Relaxed structures from a DFT study of Te on P's site in free-standing monolayer phosphorene

They can include metastable forms and reference structures, such as a clean host or a free molecule. Learned potentials proposed many of the starting structures, and made any amorphous part.

A slab (P143Te, charge -2, net moment 1 μB), relaxed in r2SCAN+rVV10:
144
Lattice="19.7268 0 0 0 27.5215 0 0 0 18" pbc="T T F"
P 0.002 27.013 7.396
P 0.001 22.536 7.637
P 1.637 25.608 7.641
P 18.092 25.608 7.639
P 8.221 7.279 7.744
P 11.507 7.279 7.743
P 6.574 8.744 7.731
P 9.864 8.748 7.725
P 13.155 8.744 7.729
P 1.643 11.863 7.712
P 4.932 11.866 7.704
P 8.221 11.866 7.695
P 11.507 11.866 7.694
P 14.797 11.865 7.703
P 18.085 11.863 7.711
P 0.001 13.333 7.692
P 3.286 13.332 7.691
P 6.577 13.334 7.686
P 9.864 13.336 7.681
P 13.152 13.334 7.685
P 16.442 13.332 7.691
P 1.643 16.466 7.674
P 4.93 16.465 7.672
P 8.22 16.46 7.664
P 11.508 16.46 7.664
P 14.799 16.465 7.671
P 18.086 16.466 7.673
P 0.001 17.936 7.655
P 3.286 17.935 7.664
P 6.577 17.93 7.664
P 9.864 17.928 7.658
P 13.152 17.93 7.663
P 16.443 17.935 7.663
P 1.641 21.07 7.665
P 4.919 21.064 7.675
P 8.216 21.051 7.661
P 11.513 21.051 7.661
P 14.809 21.064 7.673
P 18.088 21.07 7.665
P 3.281 22.541 7.668
P 6.572 22.523 7.671
P 9.864 22.514 7.664
P 13.157 22.523 7.67
P 16.448 22.541 7.668
P 8.219 25.636 7.686
P 11.51 25.636 7.685
P 4.91 25.686 7.721
P 14.818 25.685 7.719
P 6.585 27.117 7.729
P 9.864 27.102 7.701
P 13.144 27.118 7.728
P 4.94 2.682 7.812
P 8.22 2.712 7.76
P 11.508 2.713 7.759
P 14.789 2.683 7.81
P 6.567 4.171 7.784
P 9.864 4.18 7.762
P 13.162 4.171 7.783
P 1.64 7.25 7.795
P 4.932 7.27 7.761
P 14.797 7.27 7.76
P 18.089 7.251 7.794
P 0.001 8.722 7.765
P 3.278 8.726 7.755
P 16.451 8.726 7.754
P 3.243 27.132 7.763
P 16.486 27.131 7.761
P 0.001 4.096 7.912
P 3.255 4.101 7.857
P 16.474 4.102 7.855
P 1.619 2.61 7.963
P 18.109 2.61 7.963
P 6.629 0.366 9.84
P 9.865 0.389 9.816
P 13.101 0.366 9.838
P 11.491 1.858 9.85
P 0.001 9.594 9.845
P 3.291 9.594 9.836
P 6.58 9.593 9.822
P 9.865 9.593 9.822
P 13.149 9.592 9.82
P 16.438 9.594 9.835
P 1.646 11.061 9.819
P 4.936 11.06 9.809
P 8.222 11.062 9.806
P 11.507 11.061 9.805
P 14.793 11.06 9.808
P 18.083 11.061 9.818
P 0.001 14.18 9.782
P 3.288 14.181 9.78
P 6.578 14.178 9.779
P 9.865 14.175 9.779
P 13.15 14.178 9.778
P 16.441 14.18 9.78
P 1.644 15.649 9.777
P 4.934 15.646 9.772
P 8.223 15.644 9.77
P 11.506 15.644 9.77
P 14.795 15.646 9.771
P 18.084 15.649 9.777
P 0.001 18.768 9.758
P 3.281 18.767 9.76
P 6.575 18.758 9.761
P 9.865 18.756 9.76
P 13.153 18.758 9.761
P 16.447 18.767 9.759
P 1.64 20.238 9.773
P 4.932 20.228 9.766
P 8.221 20.223 9.761
P 11.508 20.223 9.76
P 14.797 20.228 9.764
P 18.089 20.238 9.773
P 0.001 23.346 9.775
P 6.572 23.336 9.771
P 9.865 23.326 9.769
P 13.157 23.336 9.769
P 3.27 23.353 9.777
P 16.458 23.353 9.776
P 1.623 24.823 9.784
P 4.928 24.805 9.791
P 8.224 24.794 9.778
P 11.506 24.794 9.778
P 14.8 24.805 9.789
P 18.106 24.823 9.782
P 3.335 0.378 9.9
P 16.393 0.377 9.898
P 4.993 1.82 9.89
P 14.736 1.82 9.888
P 8.239 1.858 9.851
P 3.306 5.007 9.928
P 6.585 5.006 9.878
P 9.864 5.008 9.864
P 13.143 5.006 9.876
P 16.422 5.007 9.926
P 1.656 6.47 9.912
P 4.943 6.477 9.868
P 8.225 6.478 9.857
P 11.504 6.478 9.856
P 14.785 6.478 9.867
P 18.073 6.47 9.911
P 0.001 5.008 9.974
P 1.847 1.992 10.122
P 17.881 1.991 10.123
Te 0.002 0.386 10.604

A slab (P143Te, charge -2, net moment 3 μB), relaxed in r2SCAN+rVV10:
144
Lattice="19.7268 0 0 0 27.5215 0 0 0 18" pbc="T T F"
P 8.206 2.719 7.622
P 11.494 2.731 7.604
P 14.784 2.744 7.63
P 6.553 4.179 7.641
P 9.844 4.193 7.603
P 13.135 4.203 7.613
P 16.42 4.227 7.632
P 4.92 7.279 7.626
P 8.206 7.299 7.599
P 11.489 7.312 7.585
P 14.768 7.307 7.599
P 18.071 7.274 7.642
P 3.271 8.739 7.622
P 19.721 8.737 7.626
P 6.557 8.759 7.596
P 9.843 8.776 7.583
P 13.127 8.79 7.576
P 16.432 8.756 7.6
P 1.64 11.871 7.586
P 4.93 11.876 7.58
P 8.215 11.879 7.57
P 11.495 11.88 7.569
P 14.786 11.877 7.574
P 18.078 11.872 7.583
P 3.284 13.341 7.576
P 6.572 13.346 7.568
P 13.142 13.347 7.566
P 16.434 13.342 7.574
P 19.724 13.34 7.578
P 9.855 13.351 7.562
P 1.647 16.462 7.568
P 4.94 16.459 7.564
P 8.229 16.455 7.56
P 11.51 16.457 7.562
P 14.796 16.462 7.569
P 18.085 16.464 7.571
P 0.003 17.932 7.569
P 3.295 17.929 7.566
P 6.587 17.925 7.563
P 9.87 17.927 7.558
P 13.151 17.928 7.569
P 16.441 17.932 7.573
P 1.656 21.046 7.575
P 4.954 21.026 7.567
P 8.237 21.04 7.569
P 11.524 21.048 7.576
P 14.808 21.055 7.59
P 18.091 21.059 7.587
P 0.015 22.521 7.596
P 3.311 22.503 7.587
P 6.591 22.504 7.574
P 9.879 22.511 7.577
P 13.164 22.522 7.589
P 16.448 22.529 7.61
P 1.672 25.597 7.602
P 8.229 25.628 7.595
P 11.522 25.629 7.59
P 18.088 25.614 7.601
P 14.833 25.684 7.645
P 0.022 27.017 7.565
P 6.592 27.105 7.638
P 9.875 27.095 7.591
P 13.155 27.116 7.61
P 4.929 2.685 7.692
P 3.239 4.099 7.737
P 1.634 7.263 7.659
P 4.926 25.664 7.65
P 3.271 27.119 7.713
P 16.489 27.14 7.693
P 18.043 2.707 7.812
P 19.722 4.127 7.768
P 1.598 2.62 7.863
P 6.635 0.386 9.735
P 9.878 0.413 9.692
P 13.129 0.428 9.691
P 8.245 1.874 9.717
P 11.495 1.891 9.695
P 14.767 1.885 9.718
P 6.575 5.013 9.732
P 9.853 5.027 9.702
P 13.129 5.035 9.707
P 16.394 5.031 9.726
P 4.929 6.48 9.73
P 8.21 6.489 9.707
P 11.487 6.5 9.692
P 14.763 6.514 9.699
P 18.051 6.49 9.747
P 3.284 9.597 9.702
P 6.571 9.599 9.69
P 9.852 9.605 9.685
P 13.13 9.606 9.675
P 16.423 9.596 9.686
P 19.718 9.596 9.704
P 1.637 11.063 9.686
P 4.928 11.066 9.682
P 8.21 11.071 9.679
P 11.491 11.078 9.679
P 14.78 11.067 9.674
P 18.071 11.061 9.681
P 0 14.173 9.667
P 3.29 14.175 9.667
P 6.58 14.173 9.668
P 9.862 14.169 9.669
P 13.145 14.17 9.666
P 16.435 14.171 9.666
P 1.645 15.642 9.663
P 4.936 15.641 9.662
P 8.223 15.641 9.667
P 11.503 15.639 9.668
P 14.79 15.638 9.664
P 18.081 15.639 9.664
P 3.298 18.747 9.661
P 6.592 18.738 9.665
P 9.874 18.744 9.666
P 13.155 18.745 9.671
P 0.009 18.75 9.666
P 16.446 18.751 9.669
P 1.654 20.217 9.669
P 4.95 20.207 9.662
P 8.232 20.21 9.67
P 11.514 20.214 9.675
P 14.798 20.214 9.678
P 18.092 20.218 9.677
P 0.018 23.315 9.709
P 3.307 23.294 9.69
P 6.595 23.313 9.679
P 9.881 23.326 9.683
P 13.163 23.34 9.69
P 16.449 23.336 9.713
P 1.665 24.775 9.705
P 4.946 24.772 9.716
P 8.234 24.785 9.688
P 11.516 24.802 9.688
P 14.806 24.811 9.719
P 18.108 24.795 9.702
P 3.349 0.389 9.839
P 16.429 0.459 9.8
P 5 1.844 9.771
P 3.287 5.01 9.798
P 19.708 5.025 9.82
P 1.642 6.482 9.771
P 17.915 2.071 9.928
P 1.781 1.923 10.013
Te 0.063 0.159 10.442

A slab (P143Te, charge +1), relaxed in HSE06:
144
Lattice="19.7035 0 0 0 27.4992 0 0 0 18" pbc="T T F"
P 9.852 4.176 7.744
P 4.925 7.286 7.75
P 8.21 7.288 7.737
P 11.494 7.288 7.737
P 14.779 7.286 7.75
P 3.281 8.753 7.748
P 6.567 8.757 7.736
P 9.852 8.759 7.733
P 13.137 8.757 7.736
P 16.423 8.753 7.748
P 4.941 2.692 7.788
P 8.213 2.703 7.756
P 11.491 2.703 7.756
P 14.763 2.692 7.788
P 3.285 4.149 7.802
P 16.419 4.149 7.802
P 6.571 4.175 7.756
P 13.133 4.175 7.756
P 1.64 7.282 7.771
P 18.063 7.282 7.771
P 0 8.753 7.753
P 1.642 11.877 7.761
P 4.926 11.878 7.756
P 8.21 11.878 7.752
P 11.494 11.878 7.752
P 14.778 11.878 7.756
P 18.062 11.877 7.761
P 0 13.347 7.772
P 3.284 13.347 7.77
P 6.568 13.348 7.766
P 9.852 13.348 7.765
P 13.136 13.348 7.766
P 16.42 13.347 7.77
P 1.643 16.457 7.8
P 4.927 16.457 7.799
P 8.211 16.459 7.798
P 11.493 16.459 7.798
P 14.776 16.457 7.799
P 18.061 16.457 7.8
P 0 17.924 7.82
P 3.285 17.925 7.818
P 6.569 17.927 7.814
P 9.852 17.929 7.812
P 13.135 17.927 7.814
P 16.419 17.925 7.818
P 1.647 21.025 7.828
P 4.93 21.026 7.829
P 8.209 21.032 7.826
P 11.495 21.032 7.826
P 14.774 21.026 7.829
P 18.057 21.025 7.828
P 0 22.486 7.847
P 3.288 22.494 7.846
P 6.567 22.501 7.83
P 9.852 22.5 7.827
P 13.137 22.501 7.83
P 16.416 22.494 7.846
P 1.672 25.586 7.817
P 4.921 25.621 7.834
P 8.211 25.593 7.8
P 11.493 25.593 7.8
P 14.783 25.621 7.834
P 18.032 25.586 7.817
P 0 26.996 7.837
P 3.284 27.099 7.843
P 6.578 27.074 7.801
P 9.852 27.067 7.778
P 13.126 27.074 7.801
P 16.42 27.099 7.843
P 1.641 2.68 7.901
P 18.063 2.679 7.901
P 0 4.147 7.855
P 9.852 0.416 9.848
P 8.232 1.894 9.842
P 11.473 1.894 9.842
P 6.576 5.007 9.832
P 9.852 5.004 9.821
P 13.128 5.007 9.832
P 4.942 6.486 9.835
P 8.216 6.477 9.82
P 11.488 6.477 9.82
P 14.762 6.485 9.835
P 0 9.58 9.828
P 3.286 9.578 9.825
P 6.569 9.574 9.816
P 9.852 9.572 9.814
P 13.135 9.574 9.816
P 16.418 9.578 9.825
P 1.644 11.046 9.834
P 4.929 11.044 9.828
P 8.211 11.042 9.824
P 11.493 11.042 9.824
P 14.775 11.044 9.828
P 18.06 11.046 9.834
P 3.363 0.434 9.93
P 6.616 0.41 9.873
P 13.088 0.41 9.873
P 16.341 0.433 9.93
P 4.999 1.891 9.875
P 14.705 1.891 9.875
P 0 5.035 9.897
P 3.298 5.025 9.863
P 16.406 5.024 9.863
P 1.654 6.492 9.861
P 18.05 6.492 9.861
P 0 14.148 9.857
P 3.285 14.147 9.856
P 6.569 14.147 9.853
P 9.852 14.147 9.852
P 13.134 14.147 9.853
P 16.418 14.147 9.856
P 1.643 15.616 9.869
P 4.928 15.616 9.869
P 8.211 15.617 9.868
P 11.493 15.617 9.868
P 14.776 15.616 9.869
P 18.061 15.616 9.869
P 0 18.728 9.904
P 3.287 18.729 9.902
P 6.572 18.731 9.899
P 9.852 18.736 9.896
P 13.132 18.731 9.899
P 16.417 18.729 9.902
P 1.643 20.195 9.901
P 4.929 20.199 9.905
P 8.21 20.206 9.903
P 11.494 20.206 9.903
P 14.775 20.199 9.905
P 18.061 20.195 9.901
P 0 23.302 9.924
P 3.305 23.306 9.929
P 6.575 23.327 9.907
P 9.852 23.325 9.903
P 13.129 23.327 9.907
P 16.398 23.306 9.929
P 1.651 24.757 9.885
P 4.933 24.796 9.914
P 8.215 24.799 9.89
P 11.489 24.799 9.89
P 14.771 24.796 9.914
P 18.053 24.757 9.885
P 1.845 2.03 10.029
P 17.859 2.03 10.029
Te 0 0.355 10.267

A slab (P143Te, net moment 1 μB), relaxed in HSE06:
144
Lattice="19.7035 0 0 0 27.4992 0 0 0 18" pbc="T T F"
P 0 26.962 7.5
P 1.641 11.855 7.735
P 4.924 11.857 7.729
P 8.209 11.859 7.725
P 11.494 11.859 7.725
P 14.78 11.857 7.729
P 18.063 11.855 7.735
P 0 13.325 7.721
P 3.282 13.326 7.719
P 6.566 13.327 7.715
P 9.852 13.328 7.713
P 13.138 13.327 7.715
P 16.422 13.326 7.719
P 1.642 16.445 7.7
P 4.925 16.445 7.699
P 8.21 16.444 7.697
P 11.494 16.444 7.698
P 14.779 16.445 7.7
P 18.062 16.445 7.7
P 0 17.914 7.694
P 3.284 17.915 7.695
P 6.567 17.914 7.694
P 9.852 17.914 7.692
P 13.137 17.914 7.695
P 16.42 17.914 7.695
P 1.645 21.037 7.691
P 4.923 21.031 7.699
P 8.207 21.032 7.692
P 11.497 21.032 7.693
P 14.781 21.031 7.699
P 18.059 21.037 7.691
P 0 22.502 7.699
P 3.287 22.506 7.704
P 6.564 22.502 7.697
P 9.852 22.498 7.695
P 13.14 22.502 7.697
P 16.417 22.506 7.704
P 1.667 25.577 7.664
P 8.208 25.614 7.71
P 11.496 25.614 7.71
P 18.037 25.577 7.664
P 4.908 25.661 7.743
P 14.796 25.661 7.743
P 6.577 27.097 7.746
P 9.852 27.084 7.723
P 13.127 27.097 7.746
P 4.932 2.691 7.817
P 8.209 2.713 7.772
P 11.495 2.713 7.772
P 14.772 2.691 7.818
P 6.56 4.175 7.794
P 9.852 4.183 7.776
P 13.144 4.175 7.795
P 1.638 7.259 7.808
P 4.924 7.273 7.777
P 8.209 7.278 7.765
P 11.495 7.278 7.765
P 14.78 7.273 7.777
P 18.065 7.259 7.808
P 0 8.731 7.781
P 3.275 8.734 7.771
P 6.565 8.746 7.753
P 9.852 8.747 7.751
P 13.139 8.746 7.753
P 16.428 8.734 7.772
P 3.251 27.117 7.783
P 16.453 27.117 7.783
P 0 4.123 7.922
P 3.263 4.129 7.858
P 16.441 4.13 7.859
P 1.629 2.646 7.975
P 18.075 2.646 7.976
P 6.616 0.375 9.835
P 9.852 0.391 9.81
P 13.088 0.375 9.835
P 8.228 1.864 9.839
P 11.476 1.864 9.839
P 8.214 6.475 9.85
P 11.49 6.475 9.85
P 0 9.589 9.844
P 3.285 9.587 9.836
P 6.569 9.586 9.823
P 9.852 9.585 9.821
P 13.135 9.586 9.823
P 16.419 9.587 9.837
P 1.643 11.056 9.822
P 4.927 11.055 9.814
P 8.21 11.055 9.809
P 11.493 11.054 9.809
P 14.777 11.055 9.814
P 18.061 11.056 9.822
P 0 14.164 9.792
P 3.284 14.164 9.79
P 6.568 14.163 9.787
P 9.852 14.162 9.785
P 13.136 14.163 9.787
P 16.42 14.164 9.79
P 1.642 15.633 9.782
P 4.926 15.632 9.78
P 8.21 15.631 9.778
P 11.494 15.631 9.778
P 14.778 15.632 9.78
P 18.062 15.633 9.782
P 0 18.742 9.77
P 3.282 18.74 9.771
P 6.569 18.736 9.771
P 9.852 18.74 9.768
P 13.135 18.736 9.771
P 16.421 18.74 9.771
P 1.642 20.21 9.768
P 4.927 20.206 9.774
P 8.209 20.207 9.769
P 11.495 20.207 9.769
P 14.777 20.206 9.774
P 18.062 20.21 9.768
P 0 23.313 9.784
P 3.283 23.317 9.788
P 6.566 23.317 9.777
P 9.852 23.309 9.775
P 13.138 23.317 9.777
P 16.421 23.317 9.788
P 1.634 24.783 9.756
P 4.925 24.786 9.799
P 8.212 24.779 9.782
P 11.492 24.779 9.782
P 14.779 24.786 9.8
P 18.07 24.783 9.756
P 3.334 0.392 9.899
P 16.37 0.392 9.9
P 4.986 1.836 9.88
P 14.718 1.836 9.881
P 3.3 5.016 9.915
P 6.574 5.005 9.868
P 9.852 5.003 9.854
P 13.13 5.005 9.869
P 16.404 5.016 9.916
P 1.655 6.483 9.904
P 4.938 6.483 9.864
P 14.765 6.483 9.865
P 18.049 6.483 9.905
P 0 5.024 9.961
P 1.851 2.012 10.106
P 17.854 2.012 10.107
Te 0 0.398 10.5

A slab (P143Te, net moment 1 μB), relaxed in HSE06:
144
Lattice="19.7035 0 0 0 27.4992 0 0 0 18" pbc="T T F"
P 0 26.97 7.498
P 1.642 16.444 7.728
P 4.925 16.444 7.728
P 8.209 16.444 7.725
P 11.494 16.444 7.723
P 14.779 16.444 7.724
P 18.062 16.444 7.726
P 0.001 17.913 7.713
P 3.284 17.914 7.716
P 6.567 17.913 7.714
P 9.851 17.913 7.71
P 13.136 17.913 7.711
P 16.421 17.913 7.712
P 1.646 21.039 7.695
P 4.922 21.034 7.703
P 8.206 21.034 7.695
P 11.496 21.034 7.692
P 14.781 21.034 7.698
P 18.059 21.039 7.692
P 0 22.504 7.695
P 3.287 22.509 7.704
P 6.563 22.505 7.696
P 9.851 22.501 7.691
P 13.139 22.504 7.691
P 16.417 22.509 7.7
P 1.667 25.585 7.664
P 8.207 25.623 7.706
P 11.495 25.623 7.703
P 18.037 25.584 7.66
P 4.907 25.669 7.741
P 14.796 25.668 7.735
P 6.575 27.106 7.747
P 9.851 27.093 7.721
P 13.128 27.105 7.742
P 4.932 2.7 7.834
P 8.209 2.723 7.786
P 11.495 2.723 7.784
P 14.773 2.701 7.828
P 6.559 4.184 7.817
P 9.852 4.192 7.797
P 13.145 4.184 7.814
P 1.639 7.267 7.846
P 4.924 7.281 7.816
P 8.208 7.286 7.803
P 11.495 7.286 7.801
P 14.78 7.281 7.812
P 18.066 7.267 7.844
P 0.001 8.738 7.824
P 3.276 8.741 7.815
P 16.429 8.741 7.812
P 6.565 8.753 7.796
P 9.852 8.754 7.792
P 13.139 8.753 7.793
P 1.641 11.857 7.781
P 4.924 11.859 7.776
P 8.209 11.861 7.77
P 11.494 11.861 7.768
P 14.78 11.859 7.772
P 18.063 11.857 7.779
P 0.001 13.327 7.763
P 3.282 13.328 7.762
P 6.566 13.329 7.757
P 9.852 13.33 7.754
P 13.138 13.329 7.754
P 16.423 13.327 7.759
P 3.251 27.125 7.788
P 16.453 27.124 7.781
P 0.001 4.135 7.945
P 3.263 4.14 7.883
P 16.442 4.14 7.878
P 1.628 2.656 7.989
P 18.077 2.656 7.985
P 6.616 0.375 9.839
P 9.853 0.39 9.811
P 13.089 0.374 9.834
P 8.229 1.863 9.849
P 11.477 1.863 9.846
P 0 14.174 9.83
P 3.284 14.174 9.83
P 6.568 14.173 9.826
P 9.852 14.172 9.823
P 13.136 14.173 9.823
P 16.42 14.174 9.827
P 1.642 15.643 9.814
P 4.926 15.642 9.813
P 8.211 15.641 9.81
P 11.494 15.641 9.807
P 14.778 15.642 9.809
P 18.061 15.643 9.812
P 6.569 18.747 9.786
P 13.135 18.747 9.782
P -0.001 18.752 9.784
P 3.282 18.751 9.787
P 9.852 18.751 9.781
P 16.421 18.751 9.782
P 1.64 20.22 9.776
P 4.927 20.216 9.781
P 8.209 20.218 9.775
P 11.495 20.218 9.772
P 14.776 20.217 9.776
P 18.062 20.22 9.773
P -0.001 23.318 9.779
P 3.281 23.323 9.787
P 6.566 23.323 9.774
P 9.852 23.315 9.769
P 13.138 23.322 9.769
P 16.421 23.322 9.782
P 1.633 24.788 9.754
P 4.925 24.791 9.797
P 8.212 24.785 9.777
P 11.492 24.785 9.774
P 14.779 24.791 9.791
P 18.069 24.788 9.751
P 3.334 0.396 9.906
P 16.37 0.393 9.899
P 4.988 1.837 9.893
P 14.718 1.836 9.887
P 3.3 5.014 9.945
P 6.574 5.004 9.896
P 9.853 5.002 9.879
P 13.131 5.003 9.892
P 16.404 5.014 9.941
P 1.655 6.483 9.94
P 4.938 6.481 9.899
P 8.215 6.474 9.884
P 11.491 6.474 9.882
P 14.766 6.481 9.895
P 18.048 6.482 9.938
P 0 9.592 9.889
P 3.285 9.591 9.882
P 6.569 9.589 9.868
P 9.853 9.589 9.864
P 13.136 9.589 9.865
P 16.419 9.591 9.879
P 1.643 11.06 9.868
P 4.928 11.059 9.861
P 8.211 11.058 9.854
P 11.494 11.059 9.852
P 14.777 11.059 9.857
P 18.06 11.06 9.866
P 0 5.024 9.99
P 1.848 2.013 10.118
P 17.856 2.01 10.113
Te 0.001 0.391 10.502

A slab (P143Te, charge -1), relaxed in HSE06:
144
Lattice="19.7035 0 0 0 27.4992 0 0 0 18" pbc="T T F"
P 0.001 26.972 7.366
P 1.629 25.567 7.637
P 18.076 25.567 7.635
P 8.206 2.703 7.73
P 11.497 2.703 7.729
P 9.852 4.17 7.727
P 13.154 4.157 7.748
P 4.921 7.266 7.719
P 8.207 7.275 7.706
P 11.497 7.276 7.704
P 14.783 7.266 7.716
P 0.001 8.718 7.729
P 3.27 8.723 7.719
P 6.561 8.741 7.698
P 9.852 8.743 7.693
P 13.143 8.742 7.696
P 16.435 8.723 7.716
P 1.639 11.863 7.695
P 4.921 11.866 7.689
P 8.208 11.868 7.684
P 11.496 11.868 7.683
P 14.783 11.866 7.687
P 18.065 11.863 7.694
P 0.001 13.334 7.688
P 3.278 13.334 7.688
P 6.563 13.336 7.685
P 9.852 13.336 7.682
P 13.14 13.336 7.683
P 16.426 13.334 7.686
P 1.639 16.462 7.693
P 4.918 16.46 7.694
P 8.207 16.457 7.69
P 11.497 16.457 7.689
P 14.786 16.46 7.692
P 18.065 16.462 7.692
P 0 17.933 7.68
P 3.279 17.932 7.69
P 6.564 17.925 7.694
P 9.852 17.923 7.692
P 13.14 17.925 7.691
P 16.425 17.932 7.688
P 4.906 21.046 7.705
P 8.202 21.033 7.694
P 11.501 21.033 7.693
P 14.798 21.046 7.702
P 1.639 21.052 7.691
P 18.066 21.052 7.69
P 0.001 22.519 7.653
P 3.273 22.526 7.687
P 6.558 22.503 7.695
P 9.852 22.495 7.689
P 13.146 22.502 7.692
P 16.431 22.526 7.684
P 8.204 25.608 7.687
P 11.499 25.608 7.686
P 4.892 25.66 7.72
P 14.812 25.66 7.716
P 6.569 27.087 7.718
P 9.852 27.074 7.693
P 13.135 27.086 7.715
P 16.483 27.102 7.749
P 4.924 2.669 7.785
P 14.78 2.67 7.781
P 3.245 4.094 7.821
P 16.459 4.095 7.818
P 6.549 4.157 7.751
P 1.636 7.244 7.754
P 18.068 7.244 7.752
P 3.221 27.102 7.752
P 1.614 2.6 7.938
P 18.09 2.6 7.935
P 0 4.09 7.877
P 6.614 0.371 9.803
P 9.852 0.391 9.774
P 13.09 0.371 9.799
P 4.975 1.819 9.849
P 14.729 1.819 9.845
P 8.225 1.86 9.799
P 11.479 1.86 9.798
P 6.571 5.002 9.817
P 9.852 5.003 9.798
P 13.133 5.002 9.815
P 4.931 6.473 9.806
P 8.212 6.471 9.79
P 11.493 6.471 9.788
P 14.773 6.473 9.803
P 0 9.578 9.795
P 3.283 9.577 9.786
P 6.567 9.578 9.769
P 9.852 9.579 9.764
P 13.138 9.578 9.767
P 16.421 9.577 9.784
P 1.642 11.046 9.778
P 4.924 11.046 9.768
P 8.209 11.046 9.76
P 11.495 11.046 9.759
P 14.78 11.046 9.765
P 18.062 11.046 9.777
P 0 14.164 9.767
P 3.28 14.163 9.766
P 6.565 14.16 9.762
P 9.852 14.159 9.759
P 13.14 14.16 9.76
P 16.424 14.163 9.764
P 1.64 15.634 9.773
P 4.923 15.63 9.769
P 8.209 15.627 9.763
P 11.496 15.627 9.762
P 14.781 15.63 9.767
P 18.064 15.634 9.772
P 6.562 18.746 9.771
P 9.852 18.745 9.768
P 13.142 18.746 9.769
P 0 18.758 9.766
P 3.273 18.755 9.772
P 16.431 18.755 9.769
P 1.636 20.229 9.784
P 4.921 20.217 9.78
P 8.207 20.212 9.77
P 11.497 20.212 9.768
P 14.783 20.218 9.777
P 18.067 20.229 9.783
P 0 23.335 9.768
P 3.259 23.341 9.778
P 6.557 23.33 9.767
P 9.852 23.317 9.762
P 13.148 23.329 9.764
P 16.444 23.341 9.775
P 1.617 24.815 9.778
P 4.913 24.797 9.778
P 8.21 24.785 9.762
P 11.495 24.785 9.76
P 14.791 24.797 9.775
P 18.086 24.816 9.776
P 3.317 0.377 9.866
P 16.387 0.377 9.863
P 0 5.006 9.918
P 3.298 5 9.872
P 16.405 5 9.869
P 1.653 6.466 9.854
P 18.05 6.466 9.852
P 1.852 2.013 10.089
P 17.85 2.013 10.086
Te -0.001 0.454 10.634

A slab (P143Te, charge +1), relaxed in rev-vdW-DF2:
144
Lattice="19.8523 0 0 0 27.2467 0 0 0 18" pbc="T T F"
P 8.275 2.668 7.721
P 11.578 2.668 7.721
P 14.872 2.657 7.748
P 6.621 4.165 7.729
P 9.926 4.165 7.72
P 13.231 4.165 7.728
P 4.96 7.19 7.738
P 8.272 7.194 7.723
P 11.58 7.195 7.723
P 14.892 7.19 7.737
P 0 8.678 7.734
P 3.304 8.68 7.728
P 6.615 8.685 7.713
P 9.926 8.69 7.71
P 13.237 8.685 7.713
P 16.549 8.68 7.727
P 1.654 11.732 7.708
P 4.963 11.733 7.703
P 8.272 11.733 7.699
P 11.58 11.733 7.699
P 14.889 11.733 7.703
P 18.198 11.732 7.708
P 0 13.226 7.699
P 3.309 13.227 7.696
P 6.618 13.227 7.692
P 9.926 13.228 7.691
P 13.235 13.227 7.692
P 16.544 13.227 7.696
P 1.656 16.283 7.685
P 4.965 16.283 7.687
P 8.273 16.284 7.687
P 11.579 16.284 7.687
P 14.887 16.283 7.686
P 18.197 16.283 7.685
P 0 17.775 7.702
P 3.31 17.777 7.699
P 6.619 17.779 7.694
P 9.926 17.781 7.692
P 13.234 17.779 7.694
P 16.542 17.777 7.698
P 1.659 20.828 7.703
P 4.967 20.828 7.709
P 8.271 20.834 7.707
P 11.582 20.834 7.706
P 14.885 20.828 7.708
P 18.193 20.828 7.703
P 0 22.314 7.745
P 3.313 22.321 7.743
P 6.616 22.329 7.724
P 9.926 22.327 7.721
P 13.236 22.329 7.724
P 16.539 22.321 7.741
P 1.68 25.357 7.726
P 8.273 25.353 7.721
P 11.58 25.353 7.721
P 18.175 25.358 7.726
P 6.628 26.86 7.738
P 9.926 26.851 7.714
P 13.225 26.86 7.737
P 4.981 2.656 7.752
P 0 4.13 7.825
P 3.308 4.13 7.775
P 16.546 4.131 7.773
P 1.652 7.184 7.764
P 18.2 7.184 7.763
P 4.957 25.384 7.751
P 14.895 25.384 7.75
P 0.001 26.788 7.781
P 3.31 26.889 7.779
P 16.543 26.889 7.776
P 1.651 2.635 7.871
P 18.201 2.634 7.867
P 9.927 0.387 9.841
P 8.294 1.888 9.849
P 11.56 1.887 9.849
P 9.926 4.934 9.85
P 0 9.48 9.849
P 3.31 9.478 9.845
P 6.618 9.474 9.835
P 9.926 9.473 9.833
P 13.234 9.473 9.835
P 16.542 9.478 9.844
P 1.656 10.972 9.839
P 4.966 10.97 9.833
P 8.273 10.967 9.829
P 11.58 10.967 9.829
P 14.886 10.97 9.833
P 18.196 10.972 9.839
P 0 14.013 9.818
P 3.31 14.013 9.817
P 6.619 14.011 9.815
P 9.926 14.011 9.814
P 13.233 14.011 9.815
P 16.542 14.012 9.817
P 1.655 15.505 9.809
P 4.965 15.505 9.811
P 8.273 15.505 9.812
P 11.579 15.505 9.812
P 14.887 15.505 9.811
P 18.197 15.505 9.809
P 0 18.542 9.83
P 3.312 18.542 9.827
P 6.622 18.544 9.824
P 9.926 18.55 9.822
P 13.231 18.545 9.824
P 16.54 18.542 9.827
P 1.655 20.032 9.82
P 4.966 20.036 9.829
P 8.272 20.043 9.828
P 11.581 20.043 9.828
P 14.886 20.037 9.828
P 18.197 20.032 9.821
P 1.664 24.547 9.831
P 18.188 24.547 9.832
P 3.388 0.408 9.925
P 6.666 0.379 9.867
P 13.188 0.38 9.865
P 16.464 0.409 9.922
P 5.039 1.884 9.881
P 14.814 1.886 9.878
P 6.626 4.937 9.858
P 13.226 4.937 9.857
P 16.527 4.949 9.891
P -0.001 4.954 9.924
P 3.325 4.951 9.892
P 1.665 6.439 9.901
P 4.979 6.439 9.871
P 8.278 6.432 9.854
P 11.575 6.432 9.854
P 14.874 6.438 9.869
P 18.186 6.439 9.9
P 0 23.07 9.877
P 3.329 23.07 9.88
P 6.624 23.09 9.857
P 9.926 23.086 9.853
P 13.229 23.091 9.857
P 16.523 23.071 9.879
P 4.969 24.585 9.872
P 8.277 24.585 9.851
P 11.576 24.585 9.852
P 14.883 24.585 9.872
P 1.863 2.032 10.04
P 17.99 2.032 10.036
Te -0.001 0.324 10.315
